Relaxed surfaces of Ca6Mg3Al (P21/m)

Miller indices refer to the conventional cell with roughly a = 9.7 Å, b = 5.7 Å, c = 12.3 Å, beta = 108.5°. A slab's termination, or an adsorbate's site, needn't be the most stable one. Unless it was free, the lattice is the bulk crystal's, which may come from another functional.

A (001) slab (2 Al, 12 Ca and 6 Mg atoms), relaxed in r2SCAN with the first 8 atoms held:
20
Lattice="5.6654 0 0 0 9.6884 0 0 0 26.0482" pbc="T T F"
Ca 1.416 8.891 11.067
Mg 4.249 0.906 11.637
Al 1.416 5.847 11.749
Ca 1.416 2.654 13.017
Ca 4.249 7.035 13.031
Al 4.249 3.842 14.3
Mg 1.416 8.782 14.411
Ca 4.249 0.797 14.981
Mg 1.416 9.259 7.851
Ca 4.249 1.731 8.144
Ca 1.416 5.343 8.597
Ca 4.249 7.693 9.22
Mg 1.416 2.236 9.768
Ca 4.249 4.213 11.006
Ca 1.416 5.475 15.043
Mg 4.249 7.453 16.28
Ca 1.416 1.995 16.828
Ca 4.249 4.346 17.451
Ca 1.416 7.958 17.905
Mg 4.249 0.43 18.198

A (010) slab (4 Al, 24 Ca and 12 Mg atoms), relaxed in r2SCAN with the first 20 atoms held:
40
Lattice="9.6884 0 0 -3.9228 11.6995 0 0 0 23.5181" pbc="T T F"
Mg 8.782 1.387 10.343
Ca 5.542 2.057 10.343
Ca 2.194 3.723 10.343
Ca -1.392 4.792 10.343
Mg 5.069 6.185 10.343
Ca 1.479 7.334 10.343
Mg -1.709 8.404 10.343
Ca 4.968 9.743 10.343
Al 1.924 10.424 10.343
Ca -1.269 11.692 10.343
Ca 7.035 0.007 13.175
Al 3.842 1.275 13.175
Ca 0.797 1.957 13.175
Mg 7.475 3.296 13.175
Ca 4.286 4.365 13.175
Mg 0.697 5.514 13.175
Ca 7.157 6.908 13.175
Ca 3.571 7.977 13.175
Ca 0.223 9.642 13.175
Mg -3.017 10.313 13.175
Ca 1.005 1.919 7.354
Ca 4.33 4.148 7.371
Ca 3.6 7.913 7.431
Mg 7.695 3.421 7.535
Ca 7.216 6.848 7.467
Ca 7.09 0.095 7.624
Mg 0.775 5.493 7.609
Mg -3.144 10.258 7.604
Al 4.001 1.058 7.746
Ca 0.18 9.596 7.682
Ca 5.585 2.104 15.836
Al 1.764 10.641 15.772
Mg 8.91 1.442 15.914
Mg 4.99 6.206 15.909
Ca -1.324 11.604 15.895
Mg -1.929 8.278 15.983
Ca 2.165 3.787 16.087
Ca -1.451 4.851 16.051
Ca 1.436 7.551 16.147
Ca 4.761 9.781 16.164

A (10-1) slab (4 Al, 24 Ca and 12 Mg atoms), relaxed in r2SCAN with the first 18 atoms held:
40
Lattice="5.6654 0 0 0 13.043 0 0 0 31.2974" pbc="T T F"
Al 1.416 2.842 11.893
Ca 4.249 1.167 12.391
Ca 1.416 5.81 12.859
Mg 4.249 7.789 12.962
Mg 1.416 12.2 13.349
Ca 4.249 4.309 14.452
Ca 4.249 10.935 14.625
Ca 1.416 2.108 14.924
Ca 1.416 8.734 15.097
Mg 4.249 0.843 16.2
Mg 1.416 5.254 16.587
Ca 4.249 7.233 16.69
Ca 1.416 11.876 17.158
Al 4.249 10.201 17.657
Ca 4.249 3.683 18.141
Mg 1.416 1.978 18.217
Ca 1.416 8.748 18.837
Ca 4.249 0.013 19.403
Mg 4.249 5.004 7.81
Ca 4.249 11.948 7.847
Mg 1.416 9.892 8.373
Ca 1.416 3.053 8.517
Al 4.249 1.713 9.16
Mg 1.416 6.357 9.196
Ca 4.249 8.158 9.333
Ca 1.416 13.02 10.117
Ca 4.249 4.462 10.82
Mg 4.249 11.079 11.174
Ca 1.416 9.309 11.533
Mg 4.249 6.815 20.11
Ca 1.416 5.045 20.175
Al 1.416 11.537 20.471
Ca 4.249 10.025 21.094
Ca 1.416 1.417 21.409
Mg 4.249 3.618 21.728
Mg 1.416 7.91 21.969
Ca 4.249 6.877 23.416
Ca 1.416 10.898 23.522
Ca 4.249 0.639 23.571
Ca 1.416 4.079 23.843

A (113) slab (8 Al, 48 Ca and 24 Mg atoms), relaxed in r2SCAN with the first 40 atoms held:
80
Lattice="11.2232 0 0 5.1931 20.3511 0 0 0 24.0067" pbc="T T F"
Ca 9.983 13.801 10.322
Ca 1.681 3.768 10.429
Mg 7.217 7.832 10.429
Ca 4.286 13.9 10.375
Mg 12.756 19.889 10.391
Al 12.912 7.856 10.548
Ca 4.144 10.104 10.536
Mg 7.384 15.814 10.543
Ca 4.631 17.746 10.493
Ca 4.776 1.673 10.595
Al 12.611 12.152 10.647
Ca 9.523 18.336 10.6
Ca 9.668 2.262 10.702
Mg 6.915 4.194 10.652
Ca 10.155 9.904 10.659
Mg 1.543 0.119 10.804
Ca 10.014 6.109 10.82
Mg 7.082 12.176 10.766
Ca 12.618 16.24 10.766
Ca 4.316 6.207 10.874
Ca 7.123 9.799 13.133
Mg 4.357 3.831 13.24
Ca 12.649 9.898 13.186
Mg 9.896 15.888 13.203
Ca 15.237 20.117 13.241
Ca 12.507 6.102 13.348
Ca 12.994 13.744 13.304
Al 10.052 3.855 13.359
Mg 4.524 11.813 13.355
Ca 6.663 14.334 13.412
Ca 7.109 18.022 13.406
Mg 4.056 0.192 13.463
Ca 7.296 5.903 13.47
Al 9.751 8.15 13.459
Ca 12.001 18.612 13.514
Ca 7.154 2.107 13.632
Mg 4.222 8.174 13.578
Ca 9.759 12.239 13.578
Mg 15.1 16.468 13.615
Ca 1.457 2.206 13.685
Ca 2.483 1.671 7.533
Ca 12.942 17.793 7.506
Ca 4.577 7.972 7.599
Ca 7.105 1.94 7.712
Mg 10.08 12.012 7.696
Ca 6.779 13.977 7.681
Ca 7.059 17.867 7.728
Mg 10.139 19.628 7.723
Mg 10.415 3.497 7.795
Ca 7.751 5.744 7.751
Ca 12.607 6.124 7.834
Ca 13.143 13.854 7.784
Mg 9.987 8.231 7.882
Al 4.479 11.636 7.885
Ca 10.367 0.013 8.008
Al 4.307 16.113 7.981
Mg 9.997 16.107 8.044
Ca 12.823 10.113 8.133
Ca 7.292 10.251 8.056
Mg 4.567 4.337 8.175
Mg 6.872 11.67 15.831
Ca 9.84 5.893 15.874
Ca 4.148 5.756 15.951
Ca 12.296 15.993 15.998
Al 12.325 20.244 16.026
Mg 6.635 20.25 15.963
Al 6.96 4.371 16.122
Mg 12.676 7.775 16.125
Ca 9.52 2.152 16.223
Ca 10.056 9.883 16.173
Mg 12.248 12.51 16.211
Ca 4.66 2.03 16.326
Mg 1.36 3.994 16.311
Ca 3.689 10.263 16.255
Ca 4.334 14.067 16.294
Mg 6.493 16.73 16.284
Ca 9.573 18.49 16.279
Ca 6.862 8.034 16.407
Ca 8.956 14.336 16.474
Ca 14.913 18.565 16.501

A (31-1) slab (8 Al, 48 Ca and 24 Mg atoms), relaxed in r2SCAN with the first 40 atoms held:
80
Lattice="13.578 0 0 -3.6874 16.8792 0 0 0 24.3074" pbc="T T F"
Ca 11.646 5.018 10.312
Mg 2.275 10.088 10.402
Ca -0.929 11.783 10.492
Al 4.561 4.962 10.649
Mg 3.568 16.706 10.565
Ca -3.505 16.87 10.552
Ca 1.602 6.521 10.742
Ca 8.328 6.553 10.746
Mg 9.574 13.306 10.738
Ca 6.662 14.95 10.661
Ca 3.561 1.719 10.764
Ca 10.413 1.688 10.759
Ca 8.392 10.169 10.845
Mg 5.479 11.813 10.767
Al 0.602 3.278 10.857
Mg 11.486 8.414 10.94
Ca 4.981 8.25 10.953
Ca 2.405 13.336 11.013
Mg -0.799 15.031 11.103
Ca 7.095 3.222 11.194
Ca 0.432 9.338 13.114
Mg 4.639 14.408 13.204
Ca 1.435 16.103 13.294
Mg 9.619 4.146 13.367
Ca 2.546 4.31 13.354
Mg 2.048 0.746 13.54
Ca 12.713 2.391 13.463
Al 6.925 9.281 13.451
Ca 3.965 10.841 13.544
Ca 10.692 10.872 13.548
Ca -0.801 6.007 13.561
Ca 5.925 6.039 13.566
Ca -2.822 14.489 13.646
Mg 7.843 16.133 13.569
Al 2.966 7.598 13.659
Mg 0.272 12.733 13.742
Ca 8.456 0.776 13.815
Ca 7.345 12.569 13.755
Mg 5.252 2.471 13.905
Ca 9.459 7.541 13.995
Ca 9.275 0.636 7.578
Ca 10.212 7.251 7.645
Mg -0.107 5.781 7.702
Ca 4.252 10.421 7.768
Ca 5.848 2.184 7.89
Ca 12.891 2.178 7.894
Ca 7.708 12.641 7.901
Ca -2.461 14.517 7.921
Ca 6.1 5.954 7.999
Mg 3.016 7.328 8.009
Mg 7.376 9.125 8.029
Mg 1.258 12.316 8.011
Ca 4.325 14.158 7.951
Al 2.292 0.764 8.091
Ca 0.038 9.071 8.151
Al 8.143 15.853 8.158
Ca 2.582 3.947 8.289
Mg 10.451 10.649 8.3
Mg 9.045 3.954 8.362
Ca 1.009 15.706 8.403
Mg -1.518 8.606 15.945
Ca 2.831 13.733 15.904
Mg 10.654 1.91 16.007
Ca 4.945 8.613 16.018
Al 9.275 13.586 16.149
Ca 7.488 3.489 16.157
Al 5.235 11.796 16.217
Mg 6.269 0.244 16.296
Mg 0.151 3.435 16.278
Mg 4.51 5.232 16.298
Ca 1.427 6.606 16.309
Ca 1.678 10.376 16.417
Ca 8.214 10.382 16.414
Ca 6.301 14.922 16.387
Ca -0.485 15.281 16.356
Ca 9.709 16.798 16.406
Ca 3.275 2.139 16.539
Mg 7.634 6.778 16.605
Ca 10.892 5.309 16.662
Ca -1.748 11.923 16.729

A (100) slab (4 Al, 24 Ca and 12 Mg atoms), relaxed in r2SCAN with the first 20 atoms held:
40
Lattice="5.6654 0 0 0 12.3396 0 0 0 32.3559" pbc="T T F"
Ca 4.249 11.489 11.768
Mg 1.416 5.007 11.869
Ca 1.416 1.602 12.904
Mg 4.249 8.511 13.231
Mg 1.416 10.737 13.864
Ca 4.249 4.986 14.078
Ca 1.416 7.354 14.486
Mg 4.249 1.603 14.701
Mg 1.416 3.828 15.333
Ca 4.249 10.738 15.66
Mg 4.249 7.333 16.696
Ca 1.416 0.851 16.796
Ca 1.416 9.507 17.546
Ca 4.249 3.268 17.559
Ca 1.416 5.856 18.016
Al 4.249 0.012 18.33
Al 1.416 3.068 19.42
Ca 4.249 9.564 19.734
Ca 4.249 5.912 20.204
Ca 1.416 12.151 20.191
Ca 1.416 10.341 7.741
Mg 4.249 4.383 7.966
Ca 1.416 6.614 8.174
Ca 4.249 0.235 8.437
Ca 1.416 2.836 8.817
Al 4.249 9.212 8.877
Al 1.416 0.058 10.193
Ca 4.249 6.553 10.562
Ca 4.249 2.822 11.045
Ca 1.416 9.077 10.968
Ca 4.249 2.251 20.934
Mg 1.416 8.138 21.176
Ca 1.416 4.611 22.1
Mg 4.249 11.65 22.395
Mg 1.416 1.459 22.932
Ca 4.249 8.283 23.25
Mg 4.249 5.072 23.812
Ca 1.416 10.65 23.948
Mg 1.416 6.895 24.341
Ca 4.249 1.66 24.703

A (10-2) slab (4 Al, 24 Ca and 12 Mg atoms), relaxed in r2SCAN with the first 20 atoms held:
40
Lattice="5.6654 0 0 0 19.383 0 0 0 24.6363" pbc="T T F"
Ca 1.416 6.052 10.287
Ca 1.416 1.817 10.473
Ca 1.416 9.876 10.582
Al 4.249 15.55 10.696
Mg 4.249 0.114 11.047
Ca 4.249 3.996 11.038
Ca 1.416 17.272 11.002
Ca 1.416 13.722 11.099
Mg 4.249 7.775 11.266
Mg 4.249 11.434 11.278
Mg 1.416 0.225 13.358
Mg 1.416 3.884 13.37
Ca 4.249 17.319 13.537
Ca 1.416 7.662 13.598
Mg 1.416 11.544 13.589
Ca 4.249 13.77 13.634
Al 1.416 15.491 13.94
Ca 4.249 1.783 14.055
Ca 4.249 9.842 14.163
Ca 4.249 5.607 14.349
Mg 1.416 7.967 7.612
Ca 1.416 15.417 7.558
Ca 4.249 5.781 7.753
Mg 1.416 11.685 7.83
Ca 4.249 2.042 7.865
Mg 1.416 19.297 7.852
Al 1.416 3.83 8.121
Ca 4.249 9.605 8.219
Ca 4.249 17.587 8.376
Ca 4.249 13.341 8.567
Ca 1.416 17.701 16.07
Ca 1.416 13.454 16.26
Ca 1.416 2.053 16.417
Al 4.249 7.829 16.515
Ca 1.416 9.616 16.771
Mg 4.249 11.745 16.784
Mg 4.249 19.356 16.806
Ca 1.416 5.877 16.883
Mg 4.249 3.692 17.024
Ca 4.249 15.624 17.079

A (101) slab (4 Al, 24 Ca and 12 Mg atoms), relaxed in r2SCAN with the first 14 atoms held:
40
Lattice="5.6654 0 0 0 17.9483 0 0 0 27.4009" pbc="T T F"
Ca 1.416 0.671 12.033
Ca 1.416 9.838 11.975
Ca 4.249 15.931 12.312
Mg 4.249 7.535 12.357
Ca 1.416 13.463 12.894
Mg 1.416 3.827 12.98
Mg 4.249 1.591 13.576
Ca 4.249 11.006 13.825
Ca 1.416 6.942 14.248
Mg 1.416 16.357 14.497
Mg 4.249 14.122 15.093
Ca 4.249 4.485 15.179
Mg 1.416 10.413 15.716
Ca 1.416 2.017 15.761
Ca 1.416 17.902 7.749
Ca 4.249 3.796 7.76
Mg 1.416 8.839 8.551
Ca 4.249 15.104 8.871
Mg 4.249 7.103 9.002
Ca 1.416 12.756 9.492
Mg 1.416 2.911 9.571
Ca 4.249 10.258 9.644
Ca 4.249 0.715 9.859
Al 1.416 16 10.272
Ca 1.416 6.211 10.426
Al 4.249 12.826 11.247
Ca 4.249 4.144 11.375
Ca 4.249 17.33 16.018
Ca 4.249 8.139 16.153
Al 1.416 5.223 16.835
Ca 1.416 13.878 16.784
Ca 4.249 11.645 17.497
Al 4.249 1.967 17.827
Mg 4.249 14.997 18.37
Ca 1.416 17.343 18.416
Ca 4.249 5.288 18.545
Ca 1.416 7.813 18.451
Ca 1.416 3.04 19.098
Mg 1.416 10.974 19.128
Mg 4.249 9.219 19.574

A (11-1) slab (6 Al, 36 Ca and 18 Mg atoms), relaxed in r2SCAN with the first 24 atoms held:
60
Lattice="11.2232 0 0 4.9771 12.056 0 0 0 29.1764" pbc="T T F"
Mg 12.024 8.096 12.175
Ca 3.928 1.75 12.256
Ca 9.939 1.792 12.486
Mg 6.82 7.502 12.568
Mg 14.536 10.603 13.065
Ca 12.433 4.148 13.403
Ca 9.302 10.242 13.382
Ca 6.907 4.062 13.476
Ca 3.587 7.137 14.092
Mg 7.001 0.831 14.336
Al 1.472 0.951 14.357
Ca 9.919 6.824 14.604
Ca 6.066 9.954 14.885
Al 9.535 3.772 15.132
Mg 4.006 3.892 15.152
Ca 12.397 9.642 15.396
Ca 4.1 0.66 16.013
Ca 9.798 0.575 16.085
Ca 6.683 6.537 16.107
Mg 12.671 6.175 16.424
Mg 9.164 9.276 16.92
Ca 12.291 2.93 17.002
Ca 7.079 2.973 17.232
Mg 3.96 8.683 17.314
Ca 6.716 0.755 7.796
Ca 1.703 0.404 8.053
Mg 9.955 6.44 8.123
Mg 5.503 9.258 8.119
Ca 12.355 9.085 8.486
Ca 9.89 2.958 8.685
Ca 3.949 3.032 8.863
Ca 6.517 5.9 8.999
Mg 14.784 11.605 9.366
Al 9.342 12.029 9.671
Ca 12.806 5.586 9.825
Ca 8.705 8.997 9.852
Mg 6.886 2.788 10.444
Al 1.2 2.533 10.452
Ca 4.049 8.389 10.78
Ca 11.988 11.514 11.245
Ca 9.469 5.468 11.333
Ca 6.311 11.431 11.429
Mg 4.43 5.051 11.604
Ca 9.681 5.318 17.85
Mg 11.656 11.749 17.947
Ca 4.019 5.252 18.109
Ca 6.471 11.337 18.212
Al 9.778 2.15 18.957
Ca 11.915 8.272 18.959
Mg 4.029 2.143 19.08
Ca 7.707 7.84 19.643
Al 6.679 4.995 19.658
Mg 12.4 5.034 19.823
Ca 14.368 11.16 19.822
Ca 9.479 11.126 20.404
Ca 7.072 2.038 20.694
Mg 9.401 4.455 20.805
Ca 0.952 1.81 20.878
Ca 4.301 7.291 20.862
Mg 6.126 10.313 21.339

A (11-2) slab (6 Al, 36 Ca and 18 Mg atoms), relaxed in r2SCAN with the first 24 atoms held:
60
Lattice="11.2232 0 0 2.1172 14.0617 0 0 0 27.0243" pbc="T T F"
Ca 9.271 10.12 11.308
Ca 11.765 12.646 11.376
Ca 6.929 1.229 11.647
Ca 6.553 12.764 11.579
Ca 1.403 1.173 11.744
Ca 6.893 7.073 11.669
Ca 4.415 4.154 11.874
Mg 3.661 7.244 13.227
Mg 6.173 9.905 13.218
Al 4.031 1.459 13.401
Mg 9.726 1.578 13.38
Ca 1.179 4.39 13.386
Ca 12.161 9.672 13.639
Mg 3.615 12.484 13.645
Al 9.309 12.603 13.624
Mg 7.168 4.157 13.806
Mg 9.68 6.818 13.798
Ca 8.925 9.908 15.151
Ca 11.937 12.889 15.28
Ca 6.788 1.298 15.445
Ca 6.447 6.989 15.356
Ca 6.411 12.833 15.377
Ca 1.576 1.415 15.648
Ca 4.07 3.942 15.716
Ca 6.701 12.384 7.6
Ca 10.017 4.844 7.707
Ca 12.042 12.443 7.804
Ca 9.611 9.59 7.892
Ca 7.665 1.366 8.041
Mg 7.548 7.047 8.507
Mg 11 1.553 8.894
Ca 3.859 1.781 9.101
Mg 6.483 4.322 9.254
Ca 3.813 6.867 9.282
Al 9.196 12.604 9.307
Mg 3.763 12.919 9.381
Mg 6.45 9.743 9.579
Al 12.128 9.986 9.728
Mg 1.435 4.125 9.85
Ca 11.439 7.155 10.729
Ca 9.365 3.999 11.122
Ca 3.592 10.137 11.202
Ca 9.748 3.925 15.822
Ca 3.976 10.063 15.903
Ca 1.902 6.907 16.296
Mg 11.905 9.936 17.174
Al 1.213 4.076 17.297
Mg 6.891 4.318 17.446
Mg 9.577 1.142 17.643
Al 4.145 1.458 17.718
Ca 9.528 7.194 17.743
Mg 6.857 9.74 17.77
Ca 9.482 12.281 17.924
Mg 2.341 12.508 18.131
Mg 5.793 7.015 18.517
Ca 5.676 12.696 18.983
Ca 3.729 4.471 19.133
Ca 1.299 1.619 19.22
Ca 3.324 9.218 19.317
Ca 6.639 1.678 19.424
